Relaxed structures from a DFT study of trisilylamine adsorbed on fluorinated monoclinic ZrO2(-111), with 18.0 F per nm²

They can include metastable forms and reference structures, such as a clean host or a free molecule. Learned potentials proposed many of the starting structures, and made any amorphous part.

A slab (F48H9NO48Si3Zr36), relaxed in r2SCAN+rVV10 with the first 48 atoms held:
145
Lattice="11.9703 0 0 -4.9808 11.1149 0 0 0 32" pbc="T T F"
F 9.416 1.998 5.005
F 3.769 5.708 5.004
F -1.879 9.416 5
F 6.556 1.361 5.582
F 0.907 5.067 5.582
F 7.224 8.771 5.582
F 2.499 2.95 5.812
F 8.819 6.657 5.812
F 3.168 10.36 5.813
F -0.054 2.424 5.918
F 6.268 6.127 5.92
F 0.618 9.832 5.919
F 1.662 0.015 6.116
F 7.983 3.722 6.116
F 2.332 7.427 6.116
F 10.669 0.321 6.457
F 5.018 4.027 6.457
F -0.633 7.733 6.457
Zr 9.733 2.516 6.792
Zr 4.082 6.221 6.792
Zr -1.568 9.925 6.79
O 4.276 0.652 6.855
O -1.375 4.358 6.854
O 4.945 8.062 6.856
Zr 6.382 0.217 7.083
Zr 0.731 3.923 7.081
Zr 7.05 7.628 7.082
Zr 3.832 2.529 7.253
Zr -1.818 6.235 7.253
Zr 4.502 9.94 7.253
F 8.421 0.907 7.529
F 2.77 4.612 7.528
F -2.88 8.319 7.529
Zr 0.495 0.382 7.725
Zr 6.815 4.087 7.724
Zr 1.165 7.793 7.724
F 1.828 2.098 7.913
F 8.149 5.802 7.914
F 2.499 9.507 7.915
O 5.924 2.207 7.965
O 0.273 5.912 7.965
O 6.593 9.617 7.966
O -0.662 2.122 8.224
O 5.658 5.827 8.225
O 0.008 9.533 8.225
O 8.57 3.279 8.473
O 2.92 6.984 8.473
O -2.73 10.69 8.473
O 3.851 2.962 9.202
O -1.797 6.674 9.194
O 4.52 10.374 9.207
O 6.665 0.248 9.535
O 1.008 3.947 9.517
O 7.323 7.652 9.515
O 0.222 0.29 9.842
O 6.549 3.991 9.842
O 0.894 7.702 9.841
Zr 5.543 2.03 10.147
Zr -0.088 5.724 10.123
Zr 6.225 9.433 10.142
O 4.247 0.464 10.306
Zr -0.28 2.366 10.334
O -1.404 4.169 10.295
Zr 6.034 6.067 10.328
O 4.924 7.869 10.322
Zr 0.392 9.782 10.346
Zr 8.614 3.544 10.528
O 4.066 5.443 10.543
Zr 2.953 7.242 10.541
Zr -2.692 10.949 10.546
O 9.719 1.735 10.569
O -1.569 9.147 10.579
Zr -2.876 7.587 10.742
Zr 8.436 0.16 10.766
Zr 2.788 3.881 10.764
O 1.784 1.906 11.029
O 8.096 5.613 11.032
O 2.452 9.314 11.044
O 7.323 1.959 11.401
O 1.664 5.662 11.374
O -3.973 9.368 11.364
O 4.499 2.951 11.701
O -1.183 6.625 11.673
O 5.141 10.322 11.712
O -0.244 2.664 12.389
O 6.045 6.271 12.403
O 0.452 10.108 12.41
O 3.308 7.454 12.639
O 2.65 0.08 12.666
O 8.956 3.777 12.65
O 2.391 3.701 12.91
O -3.252 7.39 12.893
F 0.813 7.543 12.946
O 3.09 11.085 12.949
F 0.176 0.118 12.954
Zr 1.501 1.829 13.127
Zr 7.814 5.524 13.14
F 6.49 3.77 13.181
Zr 2.178 9.214 13.152
F -0.111 5 13.354
F 6.272 8.653 13.353
F 5.553 1.381 13.481
Zr -1.178 7.071 13.618
Zr 7.695 1.977 13.66
Zr 4.433 3.389 13.714
Zr 5.211 10.763 13.689
Zr 1.932 5.72 13.77
Zr -3.659 9.387 13.787
O 9.758 1.558 13.901
O -1.546 8.968 13.944
O 4.006 5.3 14.021
Zr -1.403 3.412 14.106
Zr 4.905 7.097 14.091
Zr -0.726 10.831 14.122
F 4.02 9.186 14.338
F 3.237 1.851 14.436
F -2.359 5.559 14.422
F 0.327 2.175 14.749
F 6.687 5.967 14.762
F 1.042 9.639 14.77
F 2.657 7.25 14.937
F 8.439 3.418 14.964
F 6.667 10.284 15.037
F -2.829 10.819 15.008
F 0.155 6.667 15.061
F 7.318 1.049 15.286
F 1.76 4.561 15.273
F 8.236 8.201 15.28
F 5.402 3.181 15.363
H 4.49 11.056 15.728
F 4.566 0.188 15.923
F -1.086 3.884 15.909
F 5.164 7.59 15.905
H 2.914 10.004 17.148
Si 4.164 10.79 17.188
H 7.343 3.189 17.467
H -0.401 1.636 17.673
H 5.33 10.021 17.671
H 6.375 1.021 18.017
N 9.001 1.164 18
Si 7.473 1.971 18.295
Si 10.457 1.918 18.612
H 10.214 3.374 18.721
H 7.451 2.374 19.725
H 10.808 1.376 19.948

A slab (F48H9NO48Si3Zr36), relaxed in r2SCAN+rVV10 with the first 48 atoms held:
145
Lattice="11.9703 0 0 -4.9808 11.1149 0 0 0 32" pbc="T T F"
F 9.416 1.998 5.005
F 3.769 5.708 5.004
F -1.879 9.416 5
F 6.556 1.361 5.582
F 0.907 5.067 5.582
F 7.224 8.771 5.582
F 2.499 2.95 5.812
F 8.819 6.657 5.812
F 3.168 10.36 5.813
F -0.054 2.424 5.918
F 6.268 6.127 5.92
F 0.618 9.832 5.919
F 1.662 0.015 6.116
F 7.983 3.722 6.116
F 2.332 7.427 6.116
F 10.669 0.321 6.457
F 5.018 4.027 6.457
F -0.633 7.733 6.457
Zr 9.733 2.516 6.792
Zr 4.082 6.221 6.792
Zr -1.568 9.925 6.79
O 4.276 0.652 6.855
O -1.375 4.358 6.854
O 4.945 8.062 6.856
Zr 6.382 0.217 7.083
Zr 0.731 3.923 7.081
Zr 7.05 7.628 7.082
Zr 3.832 2.529 7.253
Zr -1.818 6.235 7.253
Zr 4.502 9.94 7.253
F 8.421 0.907 7.529
F 2.77 4.612 7.528
F -2.88 8.319 7.529
Zr 0.495 0.382 7.725
Zr 6.815 4.087 7.724
Zr 1.165 7.793 7.724
F 1.828 2.098 7.913
F 8.149 5.802 7.914
F 2.499 9.507 7.915
O 5.924 2.207 7.965
O 0.273 5.912 7.965
O 6.593 9.617 7.966
O -0.662 2.122 8.224
O 5.658 5.827 8.225
O 0.008 9.533 8.225
O 8.57 3.279 8.473
O 2.92 6.984 8.473
O -2.73 10.69 8.473
O 3.854 2.961 9.197
O -1.799 6.675 9.195
O 4.521 10.376 9.209
O 6.665 0.243 9.529
O 1.005 3.944 9.505
O 7.321 7.658 9.516
O 0.223 0.29 9.842
O 6.546 3.99 9.84
O 0.894 7.701 9.838
Zr 5.56 2.019 10.129
Zr -0.094 5.724 10.122
Zr 6.219 9.436 10.144
O 4.253 0.463 10.309
Zr -0.283 2.364 10.333
O -1.402 4.167 10.296
Zr 6.036 6.069 10.331
O 4.919 7.871 10.322
Zr 0.39 9.775 10.339
Zr 8.61 3.544 10.54
Zr 2.953 7.239 10.54
Zr -2.692 10.95 10.543
O 9.723 1.738 10.569
O 4.07 5.438 10.555
O -1.575 9.148 10.566
Zr 2.771 3.882 10.743
Zr -2.879 7.59 10.744
Zr 8.434 0.173 10.778
O 1.783 1.908 11.029
O 8.093 5.619 11.027
O 2.457 9.31 11.041
O 7.328 1.956 11.389
O 1.662 5.658 11.357
O -3.975 9.373 11.37
O 4.48 2.939 11.678
O -1.176 6.632 11.677
O 5.137 10.335 11.722
O -0.239 2.653 12.395
O 6.058 6.315 12.403
O 0.426 10.044 12.403
O 8.992 3.815 12.646
O 2.661 0.085 12.663
O 3.309 7.437 12.653
O 2.406 3.704 12.897
O -3.245 7.396 12.895
O 3.066 11.091 12.942
F 0.174 0.123 12.959
F 6.504 3.806 12.974
F 0.838 7.512 12.963
Zr 1.515 1.83 13.135
Zr 7.831 5.531 13.142
Zr 2.18 9.216 13.138
F 5.544 1.296 13.358
F -0.094 4.995 13.359
F 6.261 8.671 13.356
Zr 4.49 3.373 13.628
Zr -1.159 7.067 13.623
Zr 5.191 10.781 13.695
Zr 7.601 1.98 13.762
Zr 1.953 5.694 13.786
Zr -3.676 9.388 13.789
O 9.704 1.566 13.931
O 4.053 5.25 14.036
O -1.566 8.955 13.982
Zr -1.411 3.402 14.085
Zr 4.912 7.087 14.079
Zr -0.732 10.805 14.108
F 4.004 9.195 14.339
F 3.292 1.883 14.43
F -2.35 5.576 14.436
F 0.334 2.166 14.746
F 6.671 5.905 14.759
F 1.033 9.602 14.761
F 8.397 3.451 14.958
F 2.733 7.174 14.979
F 6.661 10.302 15.038
F -2.837 10.849 14.991
F 5.801 2.984 15.08
F 0.179 6.657 15.068
F 7.356 0.885 15.296
F 1.773 4.533 15.282
F 8.188 8.208 15.284
H 4.566 11.042 15.812
F 4.589 0.209 15.894
F -1.104 3.862 15.892
F 5.24 7.641 15.871
H 3.111 9.801 17.241
H -0.199 1.21 17.279
Si 4.23 10.763 17.263
H -3.753 10.396 17.714
H 8.826 0.987 17.759
N 5.605 10.131 18.053
Si 0.033 0.036 18.156
H 6.792 7.752 18.155
H 4.386 7.86 18.584
Si 5.69 8.535 18.759
H 0.244 0.498 19.55
H 5.978 8.683 20.21

A slab (F48H9NO48Si3Zr36), relaxed in r2SCAN+rVV10 with the first 48 atoms held:
145
Lattice="11.9703 0 0 -4.9808 11.1149 0 0 0 32" pbc="T T F"
F 9.416 1.998 5.005
F 3.769 5.708 5.004
F -1.879 9.416 5
F 6.556 1.361 5.582
F 0.907 5.067 5.582
F 7.224 8.771 5.582
F 2.499 2.95 5.812
F 8.819 6.657 5.812
F 3.168 10.36 5.813
F -0.054 2.424 5.918
F 6.268 6.127 5.92
F 0.618 9.832 5.919
F 1.662 0.015 6.116
F 7.983 3.722 6.116
F 2.332 7.427 6.116
F 10.669 0.321 6.457
F 5.018 4.027 6.457
F -0.633 7.733 6.457
Zr 9.733 2.516 6.792
Zr 4.082 6.221 6.792
Zr -1.568 9.925 6.79
O 4.276 0.652 6.855
O -1.375 4.358 6.854
O 4.945 8.062 6.856
Zr 6.382 0.217 7.083
Zr 0.731 3.923 7.081
Zr 7.05 7.628 7.082
Zr 3.832 2.529 7.253
Zr -1.818 6.235 7.253
Zr 4.502 9.94 7.253
F 8.421 0.907 7.529
F 2.77 4.612 7.528
F -2.88 8.319 7.529
Zr 0.495 0.382 7.725
Zr 6.815 4.087 7.724
Zr 1.165 7.793 7.724
F 1.828 2.098 7.913
F 8.149 5.802 7.914
F 2.499 9.507 7.915
O 5.924 2.207 7.965
O 0.273 5.912 7.965
O 6.593 9.617 7.966
O -0.662 2.122 8.224
O 5.658 5.827 8.225
O 0.008 9.533 8.225
O 8.57 3.279 8.473
O 2.92 6.984 8.473
O -2.73 10.69 8.473
O 3.854 2.961 9.197
O -1.799 6.675 9.195
O 4.521 10.376 9.209
O 6.665 0.243 9.529
O 1.004 3.944 9.505
O 7.321 7.658 9.516
O 0.223 0.29 9.842
O 6.546 3.99 9.84
O 0.894 7.701 9.838
Zr 5.56 2.019 10.129
Zr -0.094 5.724 10.122
Zr 6.219 9.436 10.144
O 4.253 0.463 10.309
Zr -0.283 2.364 10.333
O -1.402 4.167 10.295
Zr 6.036 6.069 10.331
O 4.919 7.871 10.322
Zr 0.39 9.775 10.339
Zr 8.61 3.543 10.54
Zr 2.953 7.239 10.54
Zr -2.692 10.95 10.543
O 9.723 1.738 10.569
O 4.07 5.438 10.555
O -1.575 9.148 10.566
Zr 2.771 3.882 10.743
Zr -2.879 7.59 10.744
Zr 8.434 0.173 10.778
O 1.783 1.909 11.029
O 8.093 5.619 11.027
O 2.457 9.31 11.041
O 7.328 1.956 11.389
O 1.662 5.658 11.357
O -3.975 9.373 11.37
O 4.48 2.939 11.678
O -1.177 6.632 11.677
O 5.137 10.335 11.722
O -0.239 2.652 12.395
O 6.058 6.314 12.403
O 0.426 10.044 12.403
O 8.992 3.815 12.646
O 2.661 0.085 12.663
O 3.308 7.436 12.653
O 2.406 3.704 12.897
O -3.245 7.396 12.895
O 3.066 11.091 12.942
F 0.174 0.123 12.959
F 6.504 3.805 12.974
F 0.837 7.512 12.963
Zr 1.515 1.83 13.135
Zr 7.831 5.531 13.142
Zr 2.18 9.216 13.138
F 5.544 1.296 13.358
F -0.094 4.995 13.358
F 6.26 8.67 13.357
Zr 4.49 3.373 13.628
Zr -1.16 7.067 13.623
Zr 5.191 10.78 13.695
Zr 7.601 1.98 13.763
Zr 1.953 5.694 13.786
Zr -3.676 9.388 13.789
O 9.704 1.565 13.932
O 4.053 5.25 14.036
O -1.567 8.955 13.981
Zr -1.411 3.402 14.084
Zr 4.912 7.087 14.08
Zr -0.732 10.805 14.109
F 4.005 9.195 14.338
F 3.292 1.883 14.43
F -2.35 5.576 14.436
F 0.335 2.166 14.746
F 6.671 5.905 14.759
F 1.033 9.602 14.76
F 8.397 3.451 14.959
F 2.732 7.173 14.978
F 6.66 10.302 15.038
F -2.838 10.849 14.99
F 5.801 2.985 15.08
F 0.179 6.657 15.067
F 7.355 0.885 15.296
F 1.773 4.533 15.281
F 8.188 8.208 15.283
H 4.562 11.04 15.812
F 4.588 0.208 15.895
F -1.104 3.862 15.892
F 5.238 7.64 15.873
H 3.118 9.798 17.249
H -0.197 1.215 17.261
Si 4.235 10.764 17.264
H -3.742 10.419 17.741
H 8.829 0.988 17.758
H 6.807 7.76 18.138
N 5.615 10.139 18.052
Si 0.033 0.057 18.159
H 4.408 7.866 18.599
Si 5.713 8.543 18.756
H 0.224 0.541 19.547
H 6.02 8.694 20.203

A slab (F48H9NO48Si3Zr36), relaxed in r2SCAN+rVV10 with the first 48 atoms held:
145
Lattice="11.9703 0 0 -4.9808 11.1149 0 0 0 32" pbc="T T F"
F 9.416 1.998 5.005
F 3.769 5.708 5.004
F -1.879 9.416 5
F 6.556 1.361 5.582
F 0.907 5.067 5.582
F 7.224 8.771 5.582
F 2.499 2.95 5.812
F 8.819 6.657 5.812
F 3.168 10.36 5.813
F -0.054 2.424 5.918
F 6.268 6.127 5.92
F 0.618 9.832 5.919
F 1.662 0.015 6.116
F 7.983 3.722 6.116
F 2.332 7.427 6.116
F 10.669 0.321 6.457
F 5.018 4.027 6.457
F -0.633 7.733 6.457
Zr 9.733 2.516 6.792
Zr 4.082 6.221 6.792
Zr -1.568 9.925 6.79
O 4.276 0.652 6.855
O -1.375 4.358 6.854
O 4.945 8.062 6.856
Zr 6.382 0.217 7.083
Zr 0.731 3.923 7.081
Zr 7.05 7.628 7.082
Zr 3.832 2.529 7.253
Zr -1.818 6.235 7.253
Zr 4.502 9.94 7.253
F 8.421 0.907 7.529
F 2.77 4.612 7.528
F -2.88 8.319 7.529
Zr 0.495 0.382 7.725
Zr 6.815 4.087 7.724
Zr 1.165 7.793 7.724
F 1.828 2.098 7.913
F 8.149 5.802 7.914
F 2.499 9.507 7.915
O 5.924 2.207 7.965
O 0.273 5.912 7.965
O 6.593 9.617 7.966
O -0.662 2.122 8.224
O 5.658 5.827 8.225
O 0.008 9.533 8.225
O 8.57 3.279 8.473
O 2.92 6.984 8.473
O -2.73 10.69 8.473
O 3.851 2.969 9.195
O -1.799 6.671 9.209
O 4.524 10.372 9.197
O 6.655 0.239 9.505
O 1.001 3.953 9.516
O 7.334 7.653 9.529
O 0.226 0.285 9.84
O 6.544 3.996 9.839
O 0.892 7.699 9.842
Zr 5.556 2.019 10.122
Zr -0.101 5.732 10.144
Zr 6.229 9.429 10.13
O 4.249 0.462 10.296
Zr -0.284 2.365 10.331
O -1.401 4.166 10.321
Zr 6.04 6.07 10.339
O 4.922 7.873 10.309
Zr 0.387 9.773 10.334
Zr 8.604 3.534 10.54
Zr 2.958 7.245 10.543
Zr -2.691 10.953 10.54
O 9.721 1.733 10.555
O 4.075 5.443 10.566
O -1.578 9.148 10.569
Zr 8.421 0.178 10.743
Zr 2.771 3.885 10.744
Zr -2.867 7.583 10.778
O 1.773 1.914 11.027
O 8.107 5.605 11.041
O 2.453 9.318 11.029
O 7.313 1.953 11.357
O 1.675 5.668 11.37
O -3.973 9.366 11.389
O 4.474 2.927 11.677
O -1.182 6.63 11.721
O 5.15 10.348 11.678
O -0.262 2.61 12.403
O 6.077 6.34 12.403
O 0.431 10.062 12.395
O 2.671 0.109 12.647
O 8.959 3.732 12.653
O 3.33 7.495 12.663
O 8.056 -0.001 12.897
O 2.405 3.691 12.895
O -3.254 7.386 12.942
F 0.184 0.101 12.974
F 6.488 3.808 12.963
F 0.844 7.533 12.959
Zr 1.511 1.826 13.141
Zr 7.83 5.511 13.137
Zr 2.184 9.24 13.135
F 5.556 1.29 13.359
F -0.059 4.965 13.357
F 6.213 8.707 13.358
Zr 4.491 3.362 13.623
Zr 5.16 10.783 13.628
Zr -1.129 7.075 13.695
Zr 7.603 1.989 13.785
Zr 1.974 5.683 13.789
Zr -3.699 9.39 13.762
O -1.596 8.975 13.931
O 9.703 1.546 14.036
O 4.084 5.25 13.981
Zr -1.408 3.382 14.08
Zr 4.919 7.1 14.109
Zr -0.742 10.812 14.085
F -2.315 5.489 14.338
F 3.3 1.871 14.436
F 3.962 9.293 14.43
F 1.005 9.576 14.746
F 0.351 2.201 14.758
F 6.683 5.897 14.76
F 8.383 3.468 14.978
F 0.341 6.597 15.038
F 2.813 7.144 14.991
F -2.904 10.861 14.959
F 5.829 2.953 15.068
F 6.47 10.395 15.081
F 7.423 0.829 15.282
F 1.869 4.503 15.284
F 8.025 8.295 15.296
H -1.758 7.334 15.81
F 4.546 0.157 15.892
F -1.082 3.934 15.873
F 5.258 7.618 15.895
H 8.762 6.103 17.25
Si -2.087 7.063 17.263
H 0.479 8.621 17.266
H 1.904 6.701 17.743
H -2.467 8.405 17.753
H 0.474 4.052 18.145
N -0.71 6.434 18.053
Si 0.702 7.459 18.162
H 10.044 4.164 18.596
Si -0.619 4.837 18.759
H 0.896 7.939 19.551
H -0.318 4.987 20.206
